Relaxed structures from a DFT study of atomic H adsorbed on Si-terminated CoSi2(111) precovered with 7.2 I per nm²

They can include metastable forms and reference structures, such as a clean host or a free molecule. Learned potentials proposed many of the starting structures, and made any amorphous part.

A slab (Co36HI8Si72), relaxed in rev-vdW-DF2 with the first 54 atoms held:
117
Lattice="11.3475 0 0 -5.6737 9.8272 0 0 0 27.5" pbc="T T F"
Si 0 2.184 6
Si 3.783 2.184 6
Si 7.565 2.184 6
Si -1.891 5.46 6
Si 1.891 5.46 6
Si 5.674 5.46 6
Si -3.782 8.735 6
Si 0 8.735 6
Si 3.783 8.735 6
Co 1.891 1.092 6.772
Co 5.674 1.092 6.772
Co 9.456 1.092 6.772
Co 0 4.368 6.772
Co 3.783 4.368 6.772
Co 7.565 4.368 6.772
Co -1.891 7.643 6.772
Co 1.891 7.643 6.772
Co 5.674 7.643 6.772
Si 0 0 7.544
Si 3.783 0 7.544
Si 7.565 0 7.544
Si -1.891 3.276 7.544
Si 1.891 3.276 7.544
Si 5.674 3.276 7.544
Si -3.783 6.552 7.544
Si 0 6.552 7.544
Si 3.783 6.552 7.544
Si 1.891 1.092 9.088
Si 5.674 1.092 9.088
Si 9.456 1.092 9.088
Si 0 4.368 9.088
Si 3.783 4.368 9.088
Si 7.565 4.368 9.088
Si -1.891 7.643 9.088
Si 1.891 7.643 9.088
Si 5.674 7.643 9.088
Co 0 0 9.861
Co 3.783 0 9.861
Co 7.565 0 9.861
Co -1.891 3.276 9.861
Co 1.891 3.276 9.861
Co 5.674 3.276 9.861
Co -3.783 6.552 9.861
Co 0 6.552 9.861
Co 3.783 6.552 9.861
Si 0 2.184 10.633
Si 3.783 2.184 10.633
Si 7.565 2.184 10.633
Si -1.891 5.46 10.633
Si 1.891 5.46 10.633
Si 5.674 5.46 10.633
Si -3.782 8.735 10.633
Si 0 8.735 10.633
Si 3.783 8.735 10.633
Si 3.765 0.008 12.168
Si 7.544 0.012 12.167
Si 11.331 0.002 12.166
Si 1.876 3.285 12.165
Si 5.658 3.287 12.168
Si 9.433 3.287 12.166
Si -0.022 6.566 12.166
Si 3.773 6.565 12.166
Si 7.547 6.562 12.167
Co -0.021 2.187 12.947
Co 1.878 5.476 12.947
Co 3.766 2.193 12.964
Co 7.548 2.197 12.975
Co -1.91 5.47 12.969
Co 5.661 5.469 12.977
Co -3.797 8.741 12.977
Co -0.02 8.744 12.975
Co 3.764 8.746 12.975
Si 1.873 1.102 13.693
Si 5.656 1.102 13.708
Si 9.435 1.103 13.7
Si -0.012 4.375 13.675
Si 3.765 4.378 13.693
Si 7.55 4.379 13.717
Si -1.908 7.651 13.717
Si 1.871 7.656 13.7
Si 5.656 7.654 13.709
Si -0.025 2.184 15.194
Si 3.765 2.194 15.219
Si 7.556 2.2 15.237
Si -1.896 5.462 15.23
Si 1.878 5.481 15.195
Si 5.664 5.465 15.236
Si -3.792 8.741 15.236
Si -0.019 8.735 15.237
Si 3.763 8.746 15.235
Co -0.019 4.379 16.05
Co 1.837 1.133 16.06
Co 5.624 1.121 16.071
Co 9.409 1.128 16.073
Co 3.72 4.394 16.06
Co 7.526 4.392 16.096
Co -1.932 7.665 16.096
Co 1.836 7.666 16.073
Co 5.626 7.671 16.08
Si 3.744 0.023 16.542
Si 7.535 0.017 16.535
Si 11.315 0.022 16.525
Si 1.832 3.31 16.506
Si 5.635 3.297 16.542
Si 3.747 6.569 16.525
Si -1.885 3.311 16.565
Si -0.027 6.528 16.565
Si 7.535 6.569 16.556
H 0.628 4.005 17.498
I 6.288 0.737 18.684
I 2.463 0.802 18.682
I 10.111 0.832 18.678
I 4.319 4.017 18.682
I 8.215 4.025 18.713
I 2.444 7.207 18.678
I -1.27 7.251 18.713
I 6.265 7.302 18.697

A slab (Co36HI8Si72), relaxed in rev-vdW-DF2 with the first 54 atoms held:
117
Lattice="11.3475 0 0 -5.6737 9.8272 0 0 0 27.5" pbc="T T F"
Si 0 2.184 6
Si 3.783 2.184 6
Si 7.565 2.184 6
Si -1.891 5.46 6
Si 1.891 5.46 6
Si 5.674 5.46 6
Si -3.782 8.735 6
Si 0 8.735 6
Si 3.783 8.735 6
Co 1.891 1.092 6.772
Co 5.674 1.092 6.772
Co 9.456 1.092 6.772
Co 0 4.368 6.772
Co 3.783 4.368 6.772
Co 7.565 4.368 6.772
Co -1.891 7.643 6.772
Co 1.891 7.643 6.772
Co 5.674 7.643 6.772
Si 0 0 7.544
Si 3.783 0 7.544
Si 7.565 0 7.544
Si -1.891 3.276 7.544
Si 1.891 3.276 7.544
Si 5.674 3.276 7.544
Si -3.783 6.552 7.544
Si 0 6.552 7.544
Si 3.783 6.552 7.544
Si 1.891 1.092 9.088
Si 5.674 1.092 9.088
Si 9.456 1.092 9.088
Si 0 4.368 9.088
Si 3.783 4.368 9.088
Si 7.565 4.368 9.088
Si -1.891 7.643 9.088
Si 1.891 7.643 9.088
Si 5.674 7.643 9.088
Co 0 0 9.861
Co 3.783 0 9.861
Co 7.565 0 9.861
Co -1.891 3.276 9.861
Co 1.891 3.276 9.861
Co 5.674 3.276 9.861
Co -3.783 6.552 9.861
Co 0 6.552 9.861
Co 3.783 6.552 9.861
Si 0 2.184 10.633
Si 3.783 2.184 10.633
Si 7.565 2.184 10.633
Si -1.891 5.46 10.633
Si 1.891 5.46 10.633
Si 5.674 5.46 10.633
Si -3.782 8.735 10.633
Si 0 8.735 10.633
Si 3.783 8.735 10.633
Si 3.769 0.011 12.166
Si 7.542 0.013 12.167
Si 11.336 0.008 12.167
Si 1.887 3.287 12.166
Si 5.656 3.285 12.166
Si 9.437 3.289 12.165
Si -0.02 6.563 12.167
Si 3.769 6.551 12.168
Si 7.549 6.56 12.167
Co -0.008 2.198 12.944
Co 3.764 8.741 12.946
Co 3.772 2.191 12.98
Co 7.545 2.197 12.964
Co -1.91 5.468 12.976
Co 1.873 5.468 12.975
Co 5.664 5.461 12.979
Co -3.797 8.746 12.965
Co -0.016 8.748 12.974
Si 1.876 1.102 13.698
Si 5.661 1.101 13.718
Si 9.443 1.101 13.674
Si -0.021 4.379 13.699
Si 3.765 4.377 13.708
Si 7.551 4.372 13.722
Si -1.91 7.656 13.707
Si 1.871 7.654 13.696
Si 5.657 7.652 13.686
Si -0.011 2.206 15.188
Si 3.777 2.182 15.24
Si 7.555 2.185 15.218
Si 5.673 5.45 15.237
Si -1.911 5.467 15.234
Si 1.872 5.462 15.234
Si -0.007 8.749 15.236
Si 3.753 8.742 15.197
Si -3.812 8.752 15.225
Co 5.619 7.666 16.039
Co 1.827 1.119 16.077
Co 5.647 1.108 16.102
Co 9.446 1.094 16.062
Co -0.063 4.38 16.079
Co 3.739 4.385 16.079
Co 7.541 4.371 16.117
Co -1.945 7.676 16.067
Co 1.844 7.669 16.065
Si 11.287 0.019 16.513
Si 1.858 3.292 16.528
Si -0.033 6.565 16.53
Si 3.751 6.565 16.515
Si 7.529 6.57 16.544
Si 3.749 0.021 16.55
Si 7.588 0.018 16.575
Si 9.441 3.247 16.582
Si 5.649 3.285 16.565
H 9.575 1.704 17.491
I 2.463 0.756 18.703
I 6.358 0.772 18.723
I 0.541 3.93 18.676
I 4.377 4.043 18.7
I 8.175 4.044 18.734
I -1.259 7.312 18.679
I 2.549 7.384 18.667
I 6.25 7.384 18.686

A slab (Co36HI8Si72), relaxed in rev-vdW-DF2 with the first 54 atoms held:
117
Lattice="11.3475 0 0 -5.6737 9.8272 0 0 0 27.5" pbc="T T F"
Si 0 2.184 6
Si 3.783 2.184 6
Si 7.565 2.184 6
Si -1.891 5.46 6
Si 1.891 5.46 6
Si 5.674 5.46 6
Si -3.782 8.735 6
Si 0 8.735 6
Si 3.783 8.735 6
Co 1.891 1.092 6.772
Co 5.674 1.092 6.772
Co 9.456 1.092 6.772
Co 0 4.368 6.772
Co 3.783 4.368 6.772
Co 7.565 4.368 6.772
Co -1.891 7.643 6.772
Co 1.891 7.643 6.772
Co 5.674 7.643 6.772
Si 0 0 7.544
Si 3.783 0 7.544
Si 7.565 0 7.544
Si -1.891 3.276 7.544
Si 1.891 3.276 7.544
Si 5.674 3.276 7.544
Si -3.783 6.552 7.544
Si 0 6.552 7.544
Si 3.783 6.552 7.544
Si 1.891 1.092 9.088
Si 5.674 1.092 9.088
Si 9.456 1.092 9.088
Si 0 4.368 9.088
Si 3.783 4.368 9.088
Si 7.565 4.368 9.088
Si -1.891 7.643 9.088
Si 1.891 7.643 9.088
Si 5.674 7.643 9.088
Co 0 0 9.861
Co 3.783 0 9.861
Co 7.565 0 9.861
Co -1.891 3.276 9.861
Co 1.891 3.276 9.861
Co 5.674 3.276 9.861
Co -3.783 6.552 9.861
Co 0 6.552 9.861
Co 3.783 6.552 9.861
Si 0 2.184 10.633
Si 3.783 2.184 10.633
Si 7.565 2.184 10.633
Si -1.891 5.46 10.633
Si 1.891 5.46 10.633
Si 5.674 5.46 10.633
Si -3.782 8.735 10.633
Si 0 8.735 10.633
Si 3.783 8.735 10.633
Si -0.006 0.012 12.168
Si 3.766 0.011 12.166
Si 7.542 0.013 12.167
Si 1.879 3.274 12.166
Si 5.657 3.282 12.166
Si 9.436 3.287 12.167
Si -0.021 6.561 12.165
Si 3.77 6.557 12.167
Si 7.55 6.561 12.167
Co 1.874 5.46 12.944
Co 3.768 8.748 12.946
Co -0.017 2.196 12.974
Co 3.772 2.189 12.981
Co 7.546 2.191 12.974
Co -1.908 5.471 12.976
Co 5.657 5.466 12.965
Co -3.789 8.743 12.978
Co -0.021 8.745 12.965
Si 1.874 1.102 13.708
Si 5.659 1.098 13.718
Si 9.436 1.104 13.696
Si -0.02 4.38 13.699
Si 3.766 4.376 13.699
Si 7.545 4.377 13.707
Si -1.902 7.653 13.722
Si 1.876 7.65 13.675
Si 5.658 7.654 13.686
Si -0.012 2.199 15.234
Si 3.782 2.189 15.24
Si 7.549 2.183 15.237
Si -1.908 5.472 15.234
Si 1.867 5.458 15.188
Si 5.644 5.477 15.225
Si -3.775 8.741 15.237
Si -0.006 8.743 15.218
Si 3.761 8.756 15.197
Co 5.627 7.68 16.038
Co 1.854 1.121 16.079
Co 5.646 1.106 16.103
Co 9.411 1.119 16.065
Co -0.043 4.416 16.079
Co 3.727 4.409 16.078
Co 7.51 4.398 16.067
Co -1.906 7.662 16.117
Co 1.884 7.65 16.063
Si 11.32 0.02 16.515
Si 1.861 3.296 16.528
Si 9.428 3.297 16.53
Si 3.736 6.594 16.514
Si 7.531 6.573 16.543
Si 3.762 0.017 16.565
Si 5.639 3.294 16.55
Si 0.017 6.578 16.582
Si 1.887 9.797 16.576
H 1.419 7.236 17.493
I 2.468 0.736 18.7
I 6.293 0.658 18.724
I 10.009 0.651 18.667
I 4.359 4.038 18.703
I 8.167 3.984 18.68
I 0.649 4.117 18.676
I -1.307 7.276 18.735
I 6.184 7.271 18.686

A slab (Co36HI8Si72), relaxed in rev-vdW-DF2 with the first 54 atoms held:
117
Lattice="11.3475 0 0 -5.6737 9.8272 0 0 0 27.5" pbc="T T F"
Si 0 2.184 6
Si 3.783 2.184 6
Si 7.565 2.184 6
Si -1.891 5.46 6
Si 1.891 5.46 6
Si 5.674 5.46 6
Si -3.782 8.735 6
Si 0 8.735 6
Si 3.783 8.735 6
Co 1.891 1.092 6.772
Co 5.674 1.092 6.772
Co 9.456 1.092 6.772
Co 0 4.368 6.772
Co 3.783 4.368 6.772
Co 7.565 4.368 6.772
Co -1.891 7.643 6.772
Co 1.891 7.643 6.772
Co 5.674 7.643 6.772
Si 0 0 7.544
Si 3.783 0 7.544
Si 7.565 0 7.544
Si -1.891 3.276 7.544
Si 1.891 3.276 7.544
Si 5.674 3.276 7.544
Si -3.783 6.552 7.544
Si 0 6.552 7.544
Si 3.783 6.552 7.544
Si 1.891 1.092 9.088
Si 5.674 1.092 9.088
Si 9.456 1.092 9.088
Si 0 4.368 9.088
Si 3.783 4.368 9.088
Si 7.565 4.368 9.088
Si -1.891 7.643 9.088
Si 1.891 7.643 9.088
Si 5.674 7.643 9.088
Co 0 0 9.861
Co 3.783 0 9.861
Co 7.565 0 9.861
Co -1.891 3.276 9.861
Co 1.891 3.276 9.861
Co 5.674 3.276 9.861
Co -3.783 6.552 9.861
Co 0 6.552 9.861
Co 3.783 6.552 9.861
Si 0 2.184 10.633
Si 3.783 2.184 10.633
Si 7.565 2.184 10.633
Si -1.891 5.46 10.633
Si 1.891 5.46 10.633
Si 5.674 5.46 10.633
Si -3.782 8.735 10.633
Si 0 8.735 10.633
Si 3.783 8.735 10.633
Si 7.554 0.003 12.174
Si 11.33 0 12.166
Si 1.883 3.291 12.166
Si 5.679 3.286 12.17
Si 9.428 3.292 12.165
Si 7.558 6.542 12.17
Si -0.008 6.559 12.174
Si 3.771 6.558 12.176
Si -1.887 9.825 12.167
Co -0.037 2.205 12.929
Co 3.797 2.195 12.943
Co -3.784 8.717 12.943
Co 7.556 2.187 12.982
Co -1.898 5.466 12.982
Co 1.882 5.463 12.978
Co 5.666 5.464 12.975
Co -0.004 8.738 12.983
Co 3.775 8.742 12.978
Si 1.878 1.1 13.563
Si 5.663 1.092 13.723
Si 9.442 1.098 13.716
Si -0.012 4.377 13.716
Si 3.775 4.368 13.708
Si 7.555 4.373 13.72
Si -1.897 7.653 13.723
Si 1.879 7.651 13.727
Si 5.669 7.65 13.708
Si -0.043 2.209 15.182
Si 3.778 2.16 15.217
Si 7.556 2.182 15.246
Si 1.882 5.445 15.243
Si -1.893 5.469 15.246
Si 5.666 5.464 15.24
Si -3.764 8.752 15.217
Si 3.79 8.751 15.243
Si -0.053 8.766 15.265
Co 1.831 1.127 15.802
Co 5.623 1.111 16.092
Co 9.427 1.116 16.105
Co -0.035 4.381 16.105
Co 3.74 4.382 16.063
Co 7.526 4.391 16.095
Co -1.933 7.678 16.092
Co 1.851 7.667 16.073
Co 5.64 7.674 16.063
Si 7.539 0.015 16.543
Si 0.062 0.053 16.529
Si 1.877 3.195 16.529
Si 5.639 3.285 16.538
Si -0.026 6.567 16.544
Si 3.766 6.561 16.529
Si 7.54 6.577 16.538
Si 9.433 3.289 16.561
Si 3.614 0.098 16.721
H 3.36 0.244 18.193
I 6.285 0.735 18.683
I 10.119 0.76 18.681
I 4.33 3.912 18.685
I 0.619 3.96 18.681
I 8.145 4.034 18.692
I -1.276 7.293 18.683
I 2.524 7.278 18.676
I 6.342 7.398 18.685

A slab (Co36HI8Si72), relaxed in rev-vdW-DF2 with the first 54 atoms held:
117
Lattice="11.3475 0 0 -5.6737 9.8272 0 0 0 27.5" pbc="T T F"
Si 0 2.184 6
Si 3.783 2.184 6
Si 7.565 2.184 6
Si -1.891 5.46 6
Si 1.891 5.46 6
Si 5.674 5.46 6
Si -3.782 8.735 6
Si 0 8.735 6
Si 3.783 8.735 6
Co 1.891 1.092 6.772
Co 5.674 1.092 6.772
Co 9.456 1.092 6.772
Co 0 4.368 6.772
Co 3.783 4.368 6.772
Co 7.565 4.368 6.772
Co -1.891 7.643 6.772
Co 1.891 7.643 6.772
Co 5.674 7.643 6.772
Si 0 0 7.544
Si 3.783 0 7.544
Si 7.565 0 7.544
Si -1.891 3.276 7.544
Si 1.891 3.276 7.544
Si 5.674 3.276 7.544
Si -3.783 6.552 7.544
Si 0 6.552 7.544
Si 3.783 6.552 7.544
Si 1.891 1.092 9.088
Si 5.674 1.092 9.088
Si 9.456 1.092 9.088
Si 0 4.368 9.088
Si 3.783 4.368 9.088
Si 7.565 4.368 9.088
Si -1.891 7.643 9.088
Si 1.891 7.643 9.088
Si 5.674 7.643 9.088
Co 0 0 9.861
Co 3.783 0 9.861
Co 7.565 0 9.861
Co -1.891 3.276 9.861
Co 1.891 3.276 9.861
Co 5.674 3.276 9.861
Co -3.783 6.552 9.861
Co 0 6.552 9.861
Co 3.783 6.552 9.861
Si 0 2.184 10.633
Si 3.783 2.184 10.633
Si 7.565 2.184 10.633
Si -1.891 5.46 10.633
Si 1.891 5.46 10.633
Si 5.674 5.46 10.633
Si -3.782 8.735 10.633
Si 0 8.735 10.633
Si 3.783 8.735 10.633
Si 3.776 0.009 12.173
Si 7.554 0.007 12.177
Si 1.89 3.279 12.169
Si 5.668 3.283 12.174
Si 9.44 3.278 12.17
Si -0.005 6.563 12.17
Si 3.785 6.564 12.168
Si 7.537 6.56 12.167
Si 5.662 9.818 12.168
Co -0.003 2.166 12.94
Co -1.919 5.479 12.937
Co 1.906 5.47 12.947
Co 3.78 2.195 12.963
Co 7.559 2.19 12.979
Co 5.657 5.461 12.99
Co -3.793 8.739 12.963
Co -0.009 8.739 12.97
Co 3.775 8.741 12.975
Si -0.009 4.371 13.598
Si 1.89 1.101 13.706
Si 5.662 1.1 13.716
Si 9.452 1.098 13.718
Si 3.766 4.368 13.737
Si 7.554 4.377 13.715
Si 1.883 7.646 13.714
Si 5.661 7.649 13.717
Si -1.904 7.654 13.71
Si 0.021 2.191 15.216
Si 3.733 2.227 15.235
Si 7.576 2.198 15.244
Si 1.887 5.434 15.226
Si -1.915 5.482 15.195
Si -3.799 8.741 15.219
Si -0.015 8.723 15.234
Si 3.781 8.744 15.242
Si 5.653 5.458 15.256
Co -0.036 4.39 15.855
Co 1.869 1.129 16.093
Co 5.612 1.117 16.06
Co 9.419 1.114 16.078
Co 3.699 4.371 16.14
Co 7.544 4.398 16.089
Co -1.935 7.683 16.098
Co 1.848 7.663 16.069
Co 5.632 7.671 16.09
Si 3.72 0.042 16.525
Si 7.529 0.014 16.532
Si -1.831 3.319 16.547
Si 5.657 3.295 16.531
Si -0.021 6.485 16.548
Si 7.542 6.57 16.549
Si 0.006 0.043 16.581
Si 3.748 6.559 16.554
Si 1.708 3.32 16.806
H 2.549 0.749 17.531
I 6.182 0.729 18.666
I 10.022 0.732 18.677
I 4.453 3.969 18.67
I 8.242 4.033 18.68
I 2.439 7.213 18.678
I -1.311 7.301 18.678
I 6.328 7.414 18.691
I 1.015 3.541 19.327

A slab (Co36I8Si72), relaxed in rev-vdW-DF2 with the first 54 atoms held:
116
Lattice="11.3475 0 0 -5.6737 9.8272 0 0 0 27.5" pbc="T T F"
Si 0 2.184 6
Si 3.783 2.184 6
Si 7.565 2.184 6
Si -1.891 5.46 6
Si 1.891 5.46 6
Si 5.674 5.46 6
Si -3.782 8.735 6
Si 0 8.735 6
Si 3.783 8.735 6
Co 1.891 1.092 6.772
Co 5.674 1.092 6.772
Co 9.456 1.092 6.772
Co 0 4.368 6.772
Co 3.783 4.368 6.772
Co 7.565 4.368 6.772
Co -1.891 7.643 6.772
Co 1.891 7.643 6.772
Co 5.674 7.643 6.772
Si 0 0 7.544
Si 3.783 0 7.544
Si 7.565 0 7.544
Si -1.891 3.276 7.544
Si 1.891 3.276 7.544
Si 5.674 3.276 7.544
Si -3.783 6.552 7.544
Si 0 6.552 7.544
Si 3.783 6.552 7.544
Si 1.891 1.092 9.088
Si 5.674 1.092 9.088
Si 9.456 1.092 9.088
Si 0 4.368 9.088
Si 3.783 4.368 9.088
Si 7.565 4.368 9.088
Si -1.891 7.643 9.088
Si 1.891 7.643 9.088
Si 5.674 7.643 9.088
Co 0 0 9.861
Co 3.783 0 9.861
Co 7.565 0 9.861
Co -1.891 3.276 9.861
Co 1.891 3.276 9.861
Co 5.674 3.276 9.861
Co -3.783 6.552 9.861
Co 0 6.552 9.861
Co 3.783 6.552 9.861
Si 0 2.184 10.633
Si 3.783 2.184 10.633
Si 7.565 2.184 10.633
Si -1.891 5.46 10.633
Si 1.891 5.46 10.633
Si 5.674 5.46 10.633
Si -3.782 8.735 10.633
Si 0 8.735 10.633
Si 3.783 8.735 10.633
Si 3.785 0.005 12.18
Si 7.56 0.003 12.18
Si 1.895 3.28 12.171
Si 5.682 3.284 12.175
Si 9.441 3.279 12.168
Si 7.544 6.549 12.166
Si 0.002 6.564 12.173
Si 3.788 6.563 12.173
Si 5.666 9.815 12.172
Co -0.01 2.17 12.924
Co 3.796 2.197 12.949
Co -1.913 5.478 12.939
Co -3.785 8.726 12.946
Co 7.565 2.187 12.982
Co 1.91 5.472 12.952
Co 5.663 5.46 12.989
Co -0.005 8.739 12.978
Co 3.78 8.738 12.979
Si -0.007 4.371 13.601
Si 1.893 1.099 13.666
Si 5.668 1.099 13.727
Si 9.454 1.095 13.722
Si 3.772 4.367 13.736
Si 7.56 4.375 13.718
Si 1.886 7.648 13.727
Si 5.67 7.648 13.72
Si -1.898 7.651 13.718
Si 0.009 2.192 15.195
Si 3.744 2.218 15.231
Si 1.898 5.429 15.233
Si -1.902 5.477 15.198
Si -3.785 8.747 15.21
Si 7.589 2.193 15.25
Si 5.664 5.458 15.256
Si -0.034 8.742 15.255
Si 3.796 8.749 15.25
Co -0.02 4.383 15.861
Co 1.88 1.125 15.978
Co 5.629 1.123 16.075
Co 9.434 1.108 16.094
Co 3.716 4.373 16.132
Co 7.556 4.396 16.092
Co -1.93 7.67 16.106
Co 1.85 7.666 16.073
Co 5.642 7.67 16.092
Si 7.537 0.012 16.544
Si 5.666 3.296 16.533
Si 7.548 6.57 16.548
Si 0.06 0.055 16.599
Si 3.683 0.063 16.586
Si -1.818 3.315 16.556
Si -0.013 6.484 16.552
Si 3.755 6.561 16.551
Si 1.736 3.265 16.793
I 6.192 0.726 18.683
I 10.016 0.734 18.683
I 4.447 3.966 18.667
I 8.232 4.036 18.676
I 2.443 7.208 18.675
I -1.303 7.289 18.686
I 6.326 7.416 18.688
I 1.008 3.53 19.309
